Relaxed structures: amorphous Ge48In9Se43

A learned potential made each cell by melting and quenching, and DFT then relaxed it at 0 K.

A cell of the glass, with its volume free (Ge47In8Se42), relaxed in r2SCAN+rVV10:
97
Lattice="13.5615 0 0 0 13.5615 0 0 0 13.5615" pbc="T T T"
Ge 3.071 2.752 0.461
Ge 9.059 8.389 0.688
Ge 4.972 8.476 0.773
Se 9.15 5.175 1.029
Se 10.835 2.011 1.067
Se 5.756 4.662 1.138
Se 1.234 8.688 1.137
Se 12.789 4.756 1.323
Se 0.504 12.327 1.316
Ge 8.775 0.538 1.446
Ge 2.97 11.884 1.451
Se 10.045 12.047 1.882
In 13.201 1.26 1.997
In 1.261 6.22 2.112
Se 6.995 8.458 2.163
Ge 12.845 10.034 2.151
Ge 3.293 9.493 2.329
Se 5.283 1.498 2.537
Ge 7.356 5.93 2.698
Se 10.62 7.956 2.878
Se 1.386 2.706 3.332
In 11.05 5.296 3.258
Ge 3.843 13.305 3.302
Ge 7.115 0.059 3.377
Se 3.338 5.812 3.723
Se 5.225 11.693 4.39
Ge 3.235 8.152 4.496
Se 0.519 10.569 4.528
Se 11.907 0.43 4.616
Se 13.371 6.147 4.593
Ge 2.285 0.988 4.809
Ge 6.96 3.425 5.121
Se 9.447 10.511 5.243
Ge 9.433 4.557 5.265
Ge 10.549 8.299 5.263
Se 7.914 1.173 5.442
Se 5.406 8.171 5.488
In 11.88 11.6 5.697
In 2.116 4.629 5.818
Se 8.72 6.874 6.004
Ge 0.177 0.888 6.082
Ge 1.358 8.853 6.087
Se 3.78 2.314 6.22
Ge 12.748 7.608 6.416
Ge 5.743 12.904 6.66
Ge 0.081 3.235 6.76
Ge 11.361 4.202 6.872
Se 3.239 12.044 7.39
Se 6.864 4.388 7.525
Ge 8.794 10.768 7.65
Ge 4.688 8.245 7.769
Se 3.036 6.158 7.901
Se 6.46 10.754 7.874
Ge 2.693 9.771 7.985
Se 9.465 12.998 7.976
Se 12.697 11.104 8.101
Se 12.074 6.105 8.209
Ge 13.533 13.316 8.242
Se 10.378 2.524 8.316
Ge 8.916 6.832 8.622
Se 10.067 9.098 8.756
Ge 3.482 2.072 8.923
Ge 4.657 4.462 8.884
Se 0.525 2.913 9.118
Ge 2.228 13.355 9.225
Se 5.804 0.771 9.276
Ge 6.599 7.769 9.347
In 7.772 2.599 9.374
Ge 12.188 1.334 9.624
Se 0.005 8.275 10.149
Ge 10.443 12.676 10.237
Ge 1.824 9.815 10.335
In 1.063 5.511 10.512
Ge 5.641 5.894 10.755
Ge 7.077 9.566 11.017
Se 7.658 4.524 11.216
Se 9.217 1.191 11.334
Se 11.569 4.822 11.342
Ge 1.864 12.086 11.321
Ge 11.467 8.291 11.435
Se 3.437 8.387 11.401
Ge 8.535 11.522 11.495
Ge 5.408 0.48 11.786
Se 4.376 2.643 11.896
Se 8.173 7.676 12.122
In 11.813 2.341 12.153
Ge 5.034 9.95 12.351
Ge 13.327 12.962 12.482
Ge 3.919 12.164 12.677
Se 11.967 10.223 12.839
Ge 7.666 13.49 12.751
Se 0.833 1.794 12.961
Ge 4.713 6.253 13.125
Ge 11.295 6.173 13.289
Se 2.481 5.232 13.369
Ge 7.609 3.399 13.489
Ge 9.657 10.687 13.535

A cell of the glass, with its volume free (Ge48In10Se43), relaxed in r2SCAN+rVV10:
101
Lattice="13.7189 0 0 0 13.7189 0 0 0 13.7189" pbc="T T T"
Se 10.098 13.707 0.006
Se 12.64 11.082 0.367
Ge 4.918 1.842 0.842
Ge 0.073 4.857 0.95
Ge 9.089 5.927 0.934
Ge 3.689 3.982 1.054
Se 3.645 10.566 1.121
Se 12.002 3.217 1.199
In 4.517 7.902 1.277
Se 9.521 9.876 1.451
Se 5.558 5.415 1.696
Se 13.02 6.953 1.827
Ge 1.626 13.592 1.834
Se 7.137 1.816 1.911
In 0.882 9.643 2.297
Ge 10.317 4.413 2.442
Ge 5.441 11.985 2.426
Se 4.027 0.425 2.623
Ge 8.67 7.77 2.637
Ge 1.777 4.133 2.664
Se 6.553 9.014 2.917
Ge 1.203 1.774 3.403
Ge 11.703 6.049 3.643
Ge 11.875 13.175 3.616
Se 3.088 7.865 3.687
Ge 8.035 12.061 3.827
Se 9.56 0.375 4.108
Se 12.635 1.759 4.159
Se 7.642 5.727 4.346
In 9.057 3.319 4.516
Se 12.448 9.54 4.498
Ge 2.477 5.706 4.61
Ge 10.289 8.069 4.597
Se 1.594 11.697 4.594
Ge 3.964 12.151 5.078
In 5.39 8.387 5.263
Ge 9.25 10.332 5.399
Se 2.392 2.042 5.527
Ge 12.825 4.775 5.461
Se 4.332 4.656 5.771
Se 6.78 12.873 5.9
Ge 9.168 6.418 6.121
Ge 12.062 12.847 6.12
Se 7.235 2.466 6.308
Ge 0.741 6.361 6.325
Se 10.613 4.456 6.511
Ge 13.229 8.423 6.459
In 0.026 2.561 6.735
Ge 0.534 11.946 6.718
Se 4.115 10.313 6.764
Ge 3.53 0.231 6.9
Ge 8.928 0.331 6.863
Ge 5.258 6.464 7.028
Se 7.65 9.391 7.005
Se 10.362 11.539 7.219
Ge 6.223 11.245 7.628
Se 11.873 0.961 7.696
Ge 7.514 5.915 7.918
Se 11.493 7.743 7.919
Se 0.677 9.893 8.015
Se 1.695 13.301 8.259
Ge 7.862 3.546 8.386
Se 1.723 3.581 8.629
Ge 1.451 5.961 8.641
Ge 3.789 6.644 9.036
Ge 4.86 0.756 9.142
Ge 12.066 9.812 9.29
Ge 9.92 2.509 9.452
Se 11.984 4.563 9.726
Se 8.604 0.298 9.827
Ge 5.958 2.902 9.852
Se 8.066 7.138 9.888
Ge 6.012 12.264 10.071
Ge 13.575 2.809 10.55
Ge 4.698 4.977 10.595
Ge 13.557 6.181 10.571
Se 3.613 11.118 10.566
Se 12.952 12.704 10.621
Se 3.073 1.356 10.671
In 3.887 8.52 10.944
Se 13.308 8.563 11.243
Se 9.587 10.216 11.17
In 10.416 12.707 11.228
Ge 6.66 6.205 11.58
Se 9.271 3.581 11.672
Ge 7.11 2.637 12.123
Ge 0.296 11.097 12.096
Ge 0.712 4.554 12.225
In 11.566 2.136 12.425
Ge 3.1 4.941 12.536
Se 6.078 8.406 12.649
Ge 3.57 0.474 12.806
Se 10.359 6.617 12.793
Ge 2.718 11.791 12.817
Se 2.636 7.319 13.103
In 11.225 9.042 13.156
In 7.919 10.341 13.167
Ge 7.817 0.715 13.597
Ge 7.158 4.819 13.569
Se 6.364 12.439 13.572
Se 1.603 1.581 13.713

A cell of the glass, with its volume free (Ge47In8Se42), relaxed in r2SCAN+rVV10:
97
Lattice="13.6409 0 0 0 13.6409 0 0 0 13.6409" pbc="T T T"
Se 9.099 11.788 -0.001
Se 4.946 13.584 0.102
Ge 2.268 3.903 0.278
Se 6.24 9.531 0.264
Ge 1.537 6.344 0.368
Se 0.819 1.951 0.738
Se 2.216 9.282 0.767
Se 10.788 1.119 0.973
Ge 12.304 3.021 0.956
Se 12.353 10.643 0.974
Ge 1.137 11.644 0.955
Ge 4.652 3.756 1.175
Se 9.021 5.204 1.725
Ge 5.622 7.698 1.727
Ge 2.856 13.635 1.897
Se 13.308 6.422 2.003
In 7.283 2.502 2.353
Ge 8.059 11.232 2.373
Ge 8.011 7.294 2.738
Se 4.099 11.569 2.698
Ge 3.623 9.157 2.854
In 11.692 0.044 3.283
Ge 12.363 3.903 3.279
Ge 11.796 9.959 3.259
Se 7.301 13.355 3.372
Se 3.669 1.696 3.511
In 1.4 3.078 3.726
Se 10.168 11.644 3.847
Se 0.488 12.9 3.801
Se 2.795 5.433 3.901
Ge 10.157 8.139 4.003
Ge 0.758 6.696 4.149
Ge 10.978 5.753 4.321
Ge 1.612 8.952 4.441
Se 7.057 5.879 4.537
Se 6.492 9.501 4.538
Se 11.187 2.158 4.76
Ge 13.563 10.754 4.816
In 5.543 12.041 4.858
Ge 8.663 2.443 5.018
Ge 9.05 4.85 5.496
Ge 12.817 5.783 5.898
Se 0.752 1.917 6.12
Se 3.087 12.377 6.244
Ge 3.94 6.042 6.336
Ge 5.794 8.106 6.406
Se 4.884 3.001 6.493
Ge 9.643 8.985 6.457
Se 2.512 8.284 6.674
Se 8.875 11.406 6.942
In 3.12 1.209 7.064
Se 8.756 1.549 7.313
Ge 13.622 3.864 7.3
Ge 0.008 11.092 7.283
Ge 6.478 11.876 7.361
Ge 11.844 9.359 7.533
Se 12.365 13.125 7.538
Ge 7.905 7.708 7.7
Ge 8.926 5.477 7.846
Ge 12.535 7.083 7.917
Se 2.043 4.856 8.129
Se 5.339 9.945 8.288
Ge 2.966 10.911 8.313
Ge 1.239 7.104 8.526
Ge 7.921 3.318 8.617
Ge 5.492 3.588 8.734
In 10.431 12.197 8.931
Se 5.249 5.954 9.041
Se 12.604 2.559 9.091
Se 6.251 13.5 9.152
Ge 10.82 5.993 9.326
Se 2.668 0.92 9.717
Ge 4.129 12.558 9.849
Se 7.839 8.731 9.901
Se 11.458 9.868 9.952
Se 2.341 8.156 10.366
Ge 11.24 3.874 10.506
Ge 4.213 2.551 10.638
Ge 9.958 7.978 10.59
Se 9.884 0.225 10.812
Ge 8.867 3.122 10.849
In 3.87 6.227 11.299
Se 2.377 3.969 11.399
Se 8.132 5.359 11.511
Ge 7.713 13.12 11.98
Se 13.498 6.169 12.146
Se 1.369 12.176 12.135
In 13.508 9.225 12.193
Ge 3.77 11.94 12.219
Ge 11.854 4.57 12.734
Ge 4.164 9.456 12.669
Se 7.803 1.963 12.853
Ge 5.297 2.199 12.901
Se 10.123 8.144 12.972
Ge 11.282 12.735 13.016
Ge 9.77 5.795 13.206
Se 5.276 5.88 13.489

A cell of the glass, with its volume free (Ge49In10Se44), relaxed in r2SCAN+rVV10:
103
Lattice="13.8174 0 0 0 13.8174 0 0 0 13.8174" pbc="T T T"
Ge 2.349 2.189 0.256
Ge 7.876 4.026 0.421
Se 1.385 9.438 0.884
Ge 13.691 3.662 1.05
Ge 11.385 12.507 0.982
In 6.295 11.195 1.067
Se 7.814 13.474 1.06
Ge 6.638 1.793 1.162
Se 9.736 8.012 1.184
Ge 1.271 0.074 1.454
Se 5.337 7.836 1.534
Ge 1.663 5.533 1.577
Ge 9.956 3.162 1.8
Se 11.678 4.841 1.872
In 5.864 5.268 1.958
Ge 11.155 0.873 2.223
Se 3.437 3.968 2.228
In 12.743 8.171 2.429
In 1.04 11.448 2.531
Se 13.5 1.515 2.814
Se 4.228 11.093 2.788
Se 12.145 11.104 2.778
Se 8.211 10.587 2.97
Se 8.239 5.694 3.507
Ge 4.706 8.879 3.614
Se 6.677 2.064 3.661
Se 1.15 6.493 3.7
In 8.031 13.251 3.729
Ge 8.82 3.336 4.047
Se 3.029 0.507 4.302
Se 10.431 0.271 4.469
Ge 6.895 9.416 4.606
Se 1.406 10.578 4.928
Ge 2.901 7.788 4.998
In 0.499 0.19 5.235
Se 4.737 5.968 5.176
Ge 8.039 7.372 5.207
Se 10.289 8.289 5.183
In 3.344 3.264 5.345
In 4.161 12.232 5.287
Se 12.127 3.815 5.495
Ge 13.022 11.611 5.563
Se 6.752 12.966 6.008
Ge 10.081 2.463 6.202
Ge 7.626 10.741 6.576
Ge 10.247 10.382 6.709
Se 13.364 8.274 6.775
Ge 6.321 6.61 6.864
Se 3.815 10.38 7.064
Ge 11.22 6.908 7.188
Se 5.587 2.626 7.34
Se 1.797 5.099 7.266
Se 1.12 1.772 7.405
Ge 13.52 3.771 7.401
Ge 1.859 7.591 7.408
Ge 6.817 4.534 8.073
Se 13.324 11.776 8.062
Se 9.232 4.424 8.198
Ge 10.334 13.408 8.217
Ge 5.891 10.399 8.255
Se 10.475 8.83 8.703
Se 3.746 13.527 8.711
Ge 5.562 8.068 8.762
Se 8.258 0.969 9.042
Ge 12.984 9.404 9.054
Se 12.112 1.088 9.197
Se 12.44 4.9 9.219
Ge 4.296 1.991 9.409
Ge 2.395 3.768 9.441
In 0.831 13.627 9.627
Ge 3.29 7.789 9.773
Se 10.237 11.772 9.995
Ge 5.352 12.106 9.962
Ge 9.182 2.989 10.187
Se 7.396 7.339 10.23
Ge 6.307 5.142 10.381
Ge 3.906 5.483 10.405
Ge 0.488 4.92 10.808
Se 1.719 11.194 10.789
Ge 7.152 13.588 10.905
Ge 11.329 2.234 11.115
Ge 5.776 1.709 11.498
Se 1.385 1.718 11.607
Ge 7.407 3.52 11.834
Se 10.407 6.17 11.841
Se 0.493 7.122 11.83
Ge 3.959 11.045 11.757
Ge 9.234 12.646 11.93
Ge 4.07 8.483 12.05
Ge 13.343 3.193 12.32
Se 11.646 9.685 12.254
Ge 6.483 7.781 12.634
Se 7.09 10.139 12.577
Se 10.073 1.008 12.736
Se 3.623 4.884 12.721
In 0.162 10.743 12.855
Ge 2.462 6.957 13.377
Ge 11.818 7.43 13.502
Se 13.345 13.262 13.495
Ge 4.586 1.184 13.622
Ge 8.72 6.437 13.551
Ge 9.797 10.782 13.648
Se 4.058 12.58 13.673

A cell of the glass, with its volume free (Ge47In8Se42), relaxed in r2SCAN+rVV10:
97
Lattice="13.5883 0 0 0 13.5883 0 0 0 13.5883" pbc="T T T"
Se 10.422 11.41 0.105
Se 10.096 4.173 0.432
Se 6.453 5.215 0.425
Ge 6.67 12.84 0.431
Ge 9.728 7.729 0.479
In 3.929 4.141 0.626
In 10.616 0.361 0.987
Ge 5.831 9.113 1.15
Se 0.177 3.33 1.413
Se 7.927 1.004 1.546
Se 13.257 12.738 1.487
Ge 11.438 2.733 1.841
Ge 10.179 9.712 1.857
Se 3.689 0.387 2.048
Ge 9.339 5.852 2.16
Se 2.045 6.882 2.224
Ge 0.855 9.016 2.219
Ge 6.229 11.278 2.235
In 1.107 1.049 2.429
Se 11.705 6.531 2.642
In 4.879 7.39 2.939
Ge 8.333 10.525 3.229
Se 3.633 3.579 3.255
Ge 12.211 9.441 3.328
Ge 2.628 10.456 3.466
Ge 12.842 11.812 3.672
Ge 4.414 12.224 3.687
Se 10.737 3.354 4.147
Ge 7.423 4.069 4.138
In 1.126 4.282 4.073
Se 9.238 12.735 4.104
Ge 5.152 5.131 4.33
Ge 12.297 5.229 4.532
Se 7.747 8.593 4.467
Se 6.556 1.581 4.801
Se 3.711 8.741 4.903
Se 0.747 1.686 4.985
Se 1.238 11.741 4.999
Ge 11.376 12.983 5.265
Ge 4.215 1.042 5.47
Ge 5.967 9.863 5.703
Ge 11.978 1.814 5.775
Ge 11.961 9.073 5.777
Ge 7.501 13.14 6.015
Se 7.99 5.097 6.419
Se 0.619 8.653 6.524
Ge 1.791 5.049 6.662
Ge 4.241 5.097 6.707
Se 10.419 7.556 6.777
Ge 11.42 11.165 6.934
Ge 11.81 5.591 6.951
Se 9.038 1.081 7.311
Ge 4.44 13.045 7.532
Se 4.453 2.831 7.588
In 7.096 2.852 7.605
Se 3.47 10.758 7.607
Se 9.131 10.796 7.607
Ge 0.338 6.638 7.736
Ge 6.17 6.263 7.753
Se 6.295 8.595 7.829
Se 0.669 3.157 8.033
Ge 11.715 3.18 8.048
Se 2.239 0.396 8.197
Ge 1.497 11.76 8.713
Se 12.247 0.45 8.91
Ge 12.602 11.619 9.054
Ge 9.845 13.277 9.239
Se 5.903 12.865 9.424
In 9.632 9.054 9.535
Ge 7.107 5.799 10.013
Se 3.126 8.167 10.041
Ge 4.598 10.7 9.996
Se 9.352 6.553 10.149
Ge 1.192 6.747 10.081
Se 7.526 3.479 10.16
Ge 0.899 3.314 10.51
Se 2.708 4.838 10.474
Ge 3.224 0.418 10.746
Se 11.969 9.489 10.699
Se 2.337 11.624 10.979
Ge 9.03 0.899 11.338
Se 12.49 4.331 11.29
Se 7.65 10.15 11.281
Se 1.139 1.389 11.788
Ge 6.096 6.707 12.119
Se 11.24 1.117 12.165
Ge 13.55 6.281 12.19
Ge 3.739 7.59 12.303
Ge 8.418 12.171 12.426
Se 4.925 2.308 12.682
Ge 11.906 8.047 12.711
In 7.678 2.721 13.03
Ge 7.571 8.442 13.045
Ge 4.367 13.553 13.217
Se 3.956 9.737 13.37
Ge 2.153 6.008 13.466
Se 0.215 9.445 13.543

A cell of the glass, with its volume free (Ge49In10Se44), relaxed in r2SCAN+rVV10:
103
Lattice="13.7726 0 0 0 13.7726 0 0 0 13.7726" pbc="T T T"
Ge 1.432 7.027 0.107
Ge 10.436 13.125 0.131
Ge 4.154 2.69 0.214
Se 3.857 0.064 0.503
In 0.219 4.654 0.454
Ge 12.739 12.583 0.798
Ge 10.273 3.661 0.922
Ge 7.077 11.414 0.971
Ge 6.142 13.621 1.202
Ge 9.414 1.345 1.293
Se 8.085 6.459 1.292
Se 2.171 10.049 1.336
Ge 13.563 10.251 1.38
Se 2.21 3.131 1.731
In 11.098 6.649 1.71
Ge 9.34 11.689 1.763
Se 12.428 3.07 1.949
Se 10.037 9.405 1.935
Ge 6.089 9.472 2.075
Se 4.955 5.869 2.38
Ge 6.011 3.478 2.457
Ge 8.42 4.42 2.528
Ge 2.058 13.715 2.517
Se 12.964 13.648 3.003
Ge 8.101 8.233 3.129
Ge 2.9 4.883 3.296
Se 0.865 6.171 3.262
Ge 2.609 11.324 3.347
Ge 6.153 0.337 3.588
Ge 8.515 1.067 3.716
Ge 12.824 10.014 3.814
Ge 4.771 10.357 4.026
Ge 9.555 12.628 4.025
Ge 3.758 0.756 4.236
Ge 12.871 4.382 4.188
Ge 11.871 12.165 4.568
Se 0.718 2.47 4.717
Se 12.001 8.062 4.848
Se 9.074 5.07 4.867
Ge 3.213 3.074 4.983
Se 5.805 3.491 4.969
Ge 6.264 12.079 4.989
Se 1.163 10.297 5.081
Se 8.358 10.951 5.184
Ge 9.173 2.679 5.536
Se 11.449 2.019 5.749
In 0.843 7.557 5.7
Se 3.456 6.835 5.875
In 6.545 5.753 5.976
Ge 4.546 8.936 6.066
Se 3.321 13.287 6.271
Se 6.845 8.252 6.53
Se 12.76 12.515 6.783
Se 0.118 5.093 6.877
Ge 5.658 13.321 7.07
Ge 0.439 2.639 7.225
Se 3.111 2.991 7.436
Ge 11.194 0.413 7.608
In 10.975 9.251 7.598
Se 10.53 5.968 7.764
In 5.852 2.166 7.877
Se 8.581 2.469 7.879
Ge 8.72 13.669 7.909
Se 0.025 8.35 8.215
Ge 3.913 10.104 8.204
Se 6.036 4.92 8.438
Ge 3.505 5.279 8.59
Ge 12.768 6.181 8.767
Se 7.953 10.554 8.847
Ge 5.784 11.571 8.816
Ge 1.554 11.003 8.937
Se 12.126 1.611 9.527
In 7.06 8.129 9.483
Se 1.854 13.477 9.515
Ge 9.209 6.489 9.71
Se 4.366 8.286 9.802
Ge 0.418 4.744 10.34
Se 8.563 0.205 10.393
Se 5.622 1.976 10.561
Se 11.632 11.358 10.644
Ge 4.112 3.894 10.756
Se 10.739 7.823 10.926
In 13.289 13.419 10.87
Ge 13.731 8.661 11.149
Se 8.904 4.614 11.23
Ge 5.41 11.88 11.206
In 3.731 0.212 11.369
Se 1.618 6.745 11.384
Se 1.801 10.462 11.452
Ge 9.635 12.224 11.696
In 10.358 2.052 11.808
Ge 4.145 9.828 11.769
Se 2.414 2.672 12.048
Se 12.489 4.222 12.001
Se 5.56 5.165 12.272
Se 7.309 8.58 12.434
Ge 7.469 11.023 12.351
Ge 10.572 5.883 12.615
Se 0.37 0.213 13.265
Se 7.417 1.447 13.694
Ge 5.13 8.506 13.697
Se 12.83 8.516 13.694
Ge 4.004 6.266 13.764
